Relaxed structures: F-43m CuCl(110) on I-42d CuAlS2(110)

2 cells of CuCl(110) on 1 of CuAlS2(110), with [1-1-2] along [1-11]; the film is strained by −1.0% and −2.0% in the plane and +2.0% along its normal. The learned potential PET-MAD placed the film on the substrate, for up to three pairs of terminations. DFT then relaxed up to 6 Å on each side of the interface, with the rest of the substrate held and the rest of the film rigid, and the same atoms of each slab alone.

The interface (10 Al, 24 Cl, 34 Cu and 20 S atoms), relaxed in r2SCAN+rVV10:
88
Lattice="6.4192 0 0 -2.0808 6.0726 0 0 0 53.76" pbc="T T F"
S -0.998 5.329 6.711
S 3.221 2.352 7.084
Cu 2.865 0.174 7.622
Al 5.089 3.421 7.633
Cu -1.885 5.835 8.732
S 0.036 2.184 8.893
Al 2.129 3.019 8.914
S 2.254 5.283 8.984
Cu 5.379 3.022 10.739
Al 3.233 0.011 10.78
S 3.211 2.269 10.779
S -0.983 5.323 10.808
S 2.205 5.333 12.627
Al 0 0 12.652
S 0.008 2.257 12.676
Cu 2.169 3.036 12.652
Cu 3.21 0 14.517
S 3.246 2.297 14.542
Al -1.04 3.036 14.517
S -1.033 5.293 14.493
Cu 0 0 16.383
S 0.036 2.297 16.359
Al 2.169 3.036 16.383
S 2.177 5.293 16.408
Al 3.21 0 18.249
S 3.217 2.257 18.224
Cu -1.04 3.036 18.249
S -1.004 5.333 18.273
S 0.014 2.257 20.137
Cu 2.178 3.026 20.12
S 2.216 5.319 20.075
Al -2.077 6.069 20.119
S 3.251 2.265 22.005
Al 5.368 3.038 21.965
S -1.011 5.294 21.965
Cu 1.158 6.035 21.961
S 0.053 2.274 23.804
Al 2.151 3.148 23.757
Cu 4.306 6.068 23.779
S 2.187 5.336 23.855
Cu -0.688 3.481 25.468
Cu 0.779 5.578 25.469
Cl 3.085 2.353 25.636
Cl -1.357 5.539 26.063
Cu 1.674 3.473 27.058
Cl -0.28 2.454 27.63
Cl 1.94 5.633 27.663
Cu 5.916 0.383 28.634
Cl 2.785 2.678 29.425
Cu 3.333 0.497 29.632
Cu 5.032 2.727 29.613
Cl -1.016 5.384 29.763
Cu 6.26 0.19 31.517
Cl -0.179 2.495 31.521
Cu 2.01 3.226 31.517
Cl 1.99 5.532 31.521
Cu 3.051 0.19 33.439
Cl 3.031 2.495 33.443
Cu 5.22 3.226 33.439
Cl -1.219 5.532 33.443
Cu 6.26 0.19 35.361
Cl -0.179 2.495 35.365
Cu 2.01 3.226 35.361
Cl 1.99 5.532 35.365
Cu 3.051 0.19 37.283
Cl 3.031 2.495 37.287
Cu 5.22 3.226 37.283
Cl -1.219 5.532 37.287
Cu 6.26 0.19 39.205
Cl -0.179 2.495 39.209
Cu 2.01 3.226 39.205
Cl 1.99 5.532 39.209
Cu 3.051 0.19 41.127
Cl 3.031 2.495 41.131
Cu 5.22 3.226 41.127
Cl -1.219 5.532 41.131
Cl -0.002 2.372 42.858
Cl 2.167 5.409 42.858
Cu 6.335 0.136 43.424
Cu 2.085 3.172 43.424
Cl 3.461 2.21 44.896
Cl -0.79 5.246 44.896
Cu -0.518 2.766 45.012
Cu 1.651 5.802 45.012
Cu 6.092 0.326 45.994
Cu 1.842 3.362 45.994
Cl 0.139 2.287 47.08
Cl 2.308 5.324 47.08

The strained slab of F-43m CuCl(110) alone (24 Cl and 24 Cu atoms), relaxed in r2SCAN+rVV10:
48
Lattice="6.4192 0 0 -2.0808 6.0726 0 0 0 34.56" pbc="T T F"
Cl 3.401 2.261 6.525
Cl -0.849 5.297 6.525
Cu 2.941 0.298 7.599
Cu 5.11 3.334 7.599
Cu 2.753 2.731 8.595
Cu -1.497 5.768 8.595
Cl 0.302 2.176 8.703
Cl 2.471 5.213 8.703
Cu 3.166 0.106 10.165
Cu 5.336 3.142 10.165
Cl 3.249 2.342 10.752
Cl -1.001 5.378 10.752
Cu 6.292 0.165 12.472
Cl -0.147 2.47 12.476
Cu 2.042 3.201 12.472
Cl 2.022 5.506 12.476
Cu 3.082 0.165 14.394
Cl 3.062 2.47 14.399
Cu 5.251 3.201 14.394
Cl -1.188 5.506 14.399
Cu 6.292 0.165 16.317
Cl -0.147 2.47 16.321
Cu 2.042 3.201 16.317
Cl 2.022 5.506 16.321
Cu 3.082 0.165 18.239
Cl 3.062 2.47 18.243
Cu 5.251 3.201 18.239
Cl -1.188 5.506 18.243
Cu 6.292 0.165 20.161
Cl -0.147 2.47 20.165
Cu 2.042 3.201 20.161
Cl 2.022 5.506 20.165
Cu 3.082 0.165 22.083
Cl 3.062 2.47 22.087
Cu 5.251 3.201 22.083
Cl -1.188 5.506 22.087
Cl 0.03 2.347 23.813
Cl 2.199 5.384 23.813
Cu 6.366 0.111 24.38
Cu 2.116 3.147 24.38
Cl 3.492 2.185 25.851
Cl -0.758 5.221 25.851
Cu -0.487 2.741 25.967
Cu 1.682 5.777 25.967
Cu 6.124 0.301 26.95
Cu 1.874 3.337 26.95
Cl 0.17 2.262 28.035
Cl 2.34 5.298 28.035
